Relaxed surfaces of Cs2Te2S (Pnma)

Miller indices refer to the conventional cell with roughly a = 16.3 Å, b = 10.7 Å, c = 4.5 Å. A slab's termination, or an adsorbate's site, needn't be the most stable one. Unless it was free, the lattice is the bulk crystal's, which may come from another functional.

A (011) slab (24 Cs, 12 S and 24 Te atoms), relaxed in r2SCAN+rVV10:
60
Lattice="11.6022 0 0 0 16.2644 0 0 0 28.0012" pbc="T T F"
Te 11.101 9.926 8.164
Te 5.3 14.47 8.164
Cs 7.765 1.653 8.401
Cs 1.964 6.479 8.401
Cs 7.452 9.878 8.757
Cs 1.651 14.518 8.757
S 4.817 0.104 9.552
S 10.618 8.028 9.552
Te 4.651 12.239 9.656
Te 10.452 12.157 9.656
Te 10.504 3.933 9.787
Te 4.703 4.199 9.787
S 4.647 8.222 10.045
S 10.448 16.174 10.045
Cs 1.934 1.843 10.853
Cs 7.735 6.289 10.853
Cs 1.763 9.942 11.144
Cs 7.564 14.455 11.144
Te 9.841 1.801 11.461
Te 4.04 6.331 11.461
Te 9.407 9.939 12.321
Te 3.606 14.457 12.321
Cs 5.883 1.835 12.584
Cs 0.082 6.297 12.584
Cs 5.701 9.912 12.952
Cs 11.502 14.484 12.952
S 3.024 0.087 13.748
S 8.825 8.045 13.748
Te 8.692 12.121 13.925
Te 2.891 12.276 13.925
Te 8.712 3.989 14.076
Te 2.911 4.144 14.076
S 2.778 8.219 14.253
S 8.579 16.178 14.253
Cs 0.1 1.78 15.049
Cs 5.901 6.352 15.049
Cs 11.52 9.967 15.418
Cs 5.719 14.43 15.418
Te 7.996 1.807 15.68
Te 2.195 6.325 15.68
Te 7.562 9.933 16.54
Te 1.761 14.463 16.54
Cs 4.038 1.81 16.857
Cs 9.839 6.322 16.857
Cs 3.867 9.975 17.148
Cs 9.668 14.422 17.148
S 1.154 0.09 17.957
S 6.955 8.042 17.957
Te 6.899 12.065 18.215
Te 1.098 12.331 18.215
Te 6.951 4.025 18.345
Te 1.15 4.107 18.345
S 0.984 8.236 18.45
S 6.785 16.16 18.45
Cs 9.951 1.746 19.244
Cs 4.15 6.386 19.244
Cs 9.638 9.785 19.6
Cs 3.837 14.611 19.6
Te 6.302 1.794 19.837
Te 0.501 6.338 19.837

A (011) slab (24 Cs, 12 S and 24 Te atoms), relaxed in r2SCAN+rVV10 with the first 28 atoms held:
60
Lattice="11.6022 0 0 0 16.2644 0 0 0 28.7898" pbc="T T F"
S 2.977 0.083 12.14
S 8.778 8.049 12.14
Te 8.696 3.964 12.336
Te 2.895 4.168 12.336
Te 8.708 12.096 12.308
Te 2.906 12.301 12.308
S 2.824 8.215 12.504
S 8.625 16.182 12.504
Cs 0.101 1.799 13.395
Cs 5.902 6.333 13.395
Cs 11.568 9.931 13.716
Cs 5.767 14.465 13.716
Te 8.002 1.784 13.986
Te 2.2 6.349 13.986
Te 7.658 9.916 14.803
Te 1.857 14.481 14.803
Cs 4.091 1.799 15.074
Cs 9.893 6.333 15.074
Cs 3.957 9.931 15.394
Cs 9.758 14.465 15.394
S 1.233 0.083 16.286
S 7.034 8.049 16.286
Te 6.952 3.964 16.482
Te 1.151 4.168 16.482
Te 6.964 12.096 16.454
Te 1.163 12.301 16.454
S 1.08 8.215 16.65
S 6.882 16.182 16.65
Te 10.296 3.812 8.08
Te 4.495 4.32 8.08
S 4.706 8.387 8.473
S 10.507 16.01 8.473
Cs 1.733 1.776 8.709
Cs 7.534 6.356 8.709
Cs 1.823 9.664 9.408
Cs 7.624 14.732 9.408
Te 9.774 1.673 9.757
Te 3.973 6.459 9.757
Te 9.351 9.9 10.738
Te 3.55 14.497 10.738
Cs 5.877 2.094 10.806
Cs 0.076 6.039 10.806
Cs 5.712 9.826 11.342
Cs 11.513 14.571 11.342
Cs 9.947 1.693 17.448
Cs 4.146 6.439 17.448
Cs 9.783 10.226 17.984
Cs 3.982 14.171 17.984
Te 6.309 1.768 18.052
Te 0.508 6.365 18.052
Te 5.886 9.805 19.033
Te 0.085 14.592 19.033
Cs 2.234 1.532 19.382
Cs 8.035 6.6 19.382
Cs 2.324 9.908 20.081
Cs 8.125 14.489 20.081
S 10.953 0.255 20.317
S 5.152 7.877 20.317
Te 5.363 11.944 20.71
Te 11.164 12.453 20.71

A (201) slab (24 Cs, 12 S and 24 Te atoms), relaxed in r2SCAN+rVV10:
60
Lattice="10.6949 0 0 0 18.5862 0 0 0 27.6536" pbc="T T F"
Te 8.021 13.389 8.323
Te 2.674 18.419 8.387
S 8.021 11.046 8.8
S 8.021 1.545 9.033
Te 2.674 6.451 8.963
Te 2.674 15.721 8.969
Cs 0.352 3.373 9.309
Cs 4.996 3.373 9.309
Cs 5.805 8.436 9.721
Cs 10.237 8.436 9.721
Cs 0.487 12.535 9.863
Cs 4.861 12.535 9.863
Cs 5.837 17.615 10.112
Cs 10.205 17.615 10.112
S 2.674 0.935 10.535
Te 8.021 5.208 10.785
Te 8.021 14.582 10.834
S 2.674 9.908 11.028
Te 8.021 2.435 11.275
Te 2.674 7.488 11.544
Te 8.021 11.272 12.186
Te 2.674 16.325 12.396
S 8.021 8.84 12.462
Te 2.674 13.549 12.744
Te 2.674 4.238 12.788
S 8.021 17.842 12.939
Cs 0.489 1.155 13.506
Cs 4.858 1.155 13.506
Cs 5.867 6.181 13.774
Cs 10.176 6.181 13.774
Cs 0.519 10.229 13.88
Cs 4.828 10.229 13.88
Cs 5.836 15.255 14.147
Cs 10.206 15.255 14.147
S 2.674 17.154 14.714
Te 8.021 2.86 14.909
Te 8.021 12.171 14.866
S 2.674 7.569 15.191
Te 8.021 0.084 15.258
Te 2.674 5.138 15.467
Te 8.021 8.922 16.109
Te 2.674 13.974 16.379
S 8.021 6.501 16.625
Te 2.674 1.827 16.819
Te 2.674 11.202 16.869
S 8.021 15.475 17.119
Cs 0.49 17.381 17.541
Cs 4.858 17.381 17.541
Cs 5.834 3.874 17.791
Cs 10.208 3.874 17.791
Cs 0.458 7.974 17.933
Cs 4.889 7.974 17.933
Cs 5.699 13.037 18.344
Cs 10.343 13.037 18.344
S 2.674 14.865 18.621
Te 8.021 0.688 18.685
Te 8.021 9.958 18.69
S 2.674 5.363 18.853
Te 2.674 3.021 19.331
Te 8.021 16.576 19.266

A (101) slab (24 Cs, 12 S and 24 Te atoms), relaxed in r2SCAN+rVV10:
60
Lattice="10.6949 0 0 0 16.8748 0 0 0 29.301" pbc="T T F"
Te 2.674 5.524 8.17
Cs 5.597 7.873 8.384
Cs 10.445 7.873 8.384
Te 2.674 16.057 9.232
Cs 0.369 2.677 9.301
Cs 4.979 2.677 9.301
S 8.021 0.862 9.452
S 2.674 9.312 9.451
Te 8.021 11.018 10.082
Te 8.021 4.869 10.168
Te 2.674 13.475 10.194
Te 2.674 7.105 10.485
S 8.021 8.723 10.828
Cs 5.855 15.491 11.045
Cs 10.188 15.491 11.045
S 2.674 0.646 11.161
Te 8.021 2.313 11.384
Cs 0.517 10.452 11.911
Cs 4.831 10.452 11.911
Te 8.021 12.591 12.363
Te 2.674 4.269 12.569
Cs 5.862 6.443 12.876
Cs 10.18 6.443 12.876
Te 2.674 14.766 13.472
S 8.021 16.469 13.738
S 2.674 8.195 13.794
Cs 0.465 1.494 13.886
Cs 4.883 1.494 13.886
Te 8.021 9.708 14.502
Te 2.674 12.152 14.478
Te 8.021 3.524 14.823
Te 2.674 5.968 14.799
Cs 5.812 14.182 15.415
Cs 10.23 14.182 15.415
S 8.021 7.481 15.507
S 2.674 16.082 15.563
Te 8.021 0.91 15.829
Cs 0.515 9.233 16.425
Cs 4.832 9.233 16.425
Te 8.021 11.407 16.732
Te 2.674 3.085 16.938
Cs 5.864 5.224 17.39
Cs 10.178 5.224 17.39
Te 2.674 13.363 17.917
S 8.021 15.03 18.14
Cs 0.507 0.185 18.256
Cs 4.84 0.185 18.256
S 2.674 6.953 18.473
Te 8.021 8.571 18.816
Te 8.021 2.201 19.107
Te 2.674 10.807 19.133
Te 2.674 4.658 19.219
S 8.021 6.364 19.85
S 2.674 14.814 19.849
Cs 5.716 12.999 20
Cs 10.326 12.999 20
Te 8.021 16.494 20.069
Cs 0.25 7.803 20.917
Cs 5.097 7.803 20.917
Te 8.021 10.152 21.131

A (001) slab (24 Cs, 12 S and 24 Te atoms), relaxed in r2SCAN+rVV10:
60
Lattice="10.6949 0 0 0 16.2644 0 0 0 30.2212" pbc="T T F"
Cs 0.251 1.627 7.99
Cs 5.097 1.627 7.99
Te 8.021 3.925 8.409
S 8.021 16.192 8.663
Te 2.674 14.543 8.758
Cs 5.679 6.445 10.106
Cs 10.363 6.445 10.106
S 2.674 0.256 10.154
Te 8.021 1.795 10.236
Te 2.674 4.053 10.441
Te 2.674 12.366 10.437
S 2.674 8.099 10.79
Cs 5.817 14.519 10.781
Cs 10.226 14.519 10.781
Te 8.021 9.935 11.004
Te 2.674 6.196 12.268
S 8.021 7.961 12.377
Cs 0.527 1.883 12.712
Cs 4.821 1.883 12.712
Cs 0.545 9.904 12.845
Cs 4.803 9.904 12.845
Te 8.021 12.076 12.765
Te 8.021 3.985 12.977
S 8.021 16.158 13.121
Te 2.674 14.529 13.283
Te 8.021 1.77 14.695
S 2.674 0.09 14.931
Cs 5.793 6.384 14.872
Cs 10.249 6.384 14.872
Te 2.674 12.258 14.898
Te 2.674 4.125 15.323
S 2.674 8.222 15.29
Cs 5.793 14.516 15.349
Cs 10.249 14.516 15.349
Te 8.021 9.902 15.526
Te 2.674 6.397 16.938
S 8.021 8.026 17.1
Te 8.021 12.117 17.244
Cs 0.545 1.771 17.376
Cs 4.803 1.771 17.376
Te 8.021 3.944 17.457
Cs 0.527 10.015 17.509
Cs 4.821 10.015 17.509
S 8.021 16.093 17.844
Te 2.674 14.328 17.953
Te 8.021 1.803 19.217
Cs 5.817 6.386 19.44
Cs 10.226 6.386 19.44
S 2.674 16.232 19.432
Te 2.674 4.233 19.784
Te 2.674 12.185 19.78
Te 8.021 9.928 19.985
S 2.674 8.388 20.068
Cs 5.679 14.577 20.116
Cs 10.363 14.577 20.116
Te 2.674 6.411 21.463
S 8.021 8.06 21.558
Te 8.021 12.057 21.812
Cs 0.251 9.759 22.232
Cs 5.097 9.759 22.232

A (111) slab (24 Cs, 12 S and 24 Te atoms), relaxed in r2SCAN+rVV10 with the first 27 atoms held:
60
Lattice="11.6022 0 0 1.7436 16.7845 0 0 0 30.2729" pbc="T T F"
S 4.568 8.94 12.449
Cs 7.646 6.896 12.848
Cs 1.643 15.306 12.776
Te 10.451 12.749 13.218
Te 4.65 12.947 13.268
Cs 5.835 2.088 13.354
Te 3.944 6.765 13.425
Cs 1.71 10.303 14.048
S 2.977 0.125 14.105
S 10.369 16.659 14.417
Cs 11.636 6.481 14.474
Te 9.402 10.02 15.097
Cs 7.511 14.697 15.168
Te 8.696 3.837 15.254
Te 2.895 4.036 15.304
Cs 11.703 1.478 15.746
Cs 5.7 9.889 15.674
S 8.778 7.845 16.073
Te 3.601 14.443 16.225
Te 8.002 1.317 16.315
S 2.824 7.916 16.466
Cs 11.501 14.282 16.794
Cs 5.902 5.872 16.866
Te 8.708 11.725 17.235
Te 2.906 11.923 17.286
Cs 4.091 1.064 17.372
Te 2.2 5.741 17.442
Te 7.048 16.449 8.204
Cs 3.443 16.361 8.855
Te 6.343 13.977 9.208
Cs 7.668 3.077 9.285
S 4.751 1.218 9.961
S 10.418 0.871 10.36
Cs 1.962 7.674 10.424
Te 11.058 11.037 11.119
Cs 9.235 15.759 11.119
Te 10.443 4.85 11.186
Te 4.645 5.087 11.286
Cs 7.333 10.936 11.492
Cs 1.885 2.569 11.703
S 10.577 8.833 11.914
Te 9.799 2.339 12.237
Te 5.34 15.446 12.222
Cs 11.517 9.342 18.091
S 2.951 15.9 18.09
S 8.633 15.605 18.413
Cs 9.8 5.437 18.539
Te 7.61 8.983 19.117
Cs 5.724 13.71 19.305
Te 7.005 2.826 19.389
Te 1.136 2.998 19.454
Cs 10.027 0.363 19.785
Cs 3.948 8.961 19.753
S 6.849 6.807 20.029
Te 6.37 0.271 20.249
S 0.905 7.012 20.554
Cs 4.182 4.824 20.893
Te 7.054 10.631 21.277
Te 0.513 4.814 21.447
Cs 9.314 7.735 22.164

A (210) slab (16 Cs, 8 S and 16 Te atoms), relaxed in r2SCAN+rVV10:
40
Lattice="4.4977 0 0 0 26.871 0 0 0 27.0789" pbc="T T F"
Cs 0.929 12.719 8.3
Cs 1.32 26.154 8.3
Cs 3.079 5.598 8.584
Cs 3.668 19.033 8.584
S 0.877 2.908 8.672
Te 3.359 9.47 8.65
S 1.372 16.343 8.672
Te 3.388 22.905 8.65
Te 3.779 1.774 10.131
Te 2.968 15.21 10.131
Te 0.655 8.198 10.412
Te 1.593 21.633 10.412
Te 1.062 0.411 11.862
S 3.555 7.045 11.92
Te 1.187 13.846 11.862
S 3.191 20.48 11.92
Cs 1.248 4.273 12.077
Cs 1.001 17.709 12.077
Cs 3.214 10.673 12.429
Cs 3.532 24.108 12.429
Cs 1.283 7.685 14.65
Cs 0.965 21.12 14.65
Cs 3.497 0.649 15.002
Cs 3.25 14.085 15.002
Te 3.311 4.512 15.216
S 0.943 11.313 15.159
Te 3.436 17.947 15.216
S 1.306 24.748 15.159
Te 3.842 10.16 16.666
Te 2.904 23.596 16.666
Te 1.53 3.148 16.947
Te 0.719 16.583 16.947
S 3.126 2.015 18.406
Te 1.139 8.888 18.428
S 3.621 15.45 18.406
Te 1.11 22.324 18.428
Cs 1.419 12.76 18.495
Cs 0.83 26.196 18.495
Cs 3.569 5.639 18.779
Cs 3.178 19.074 18.779
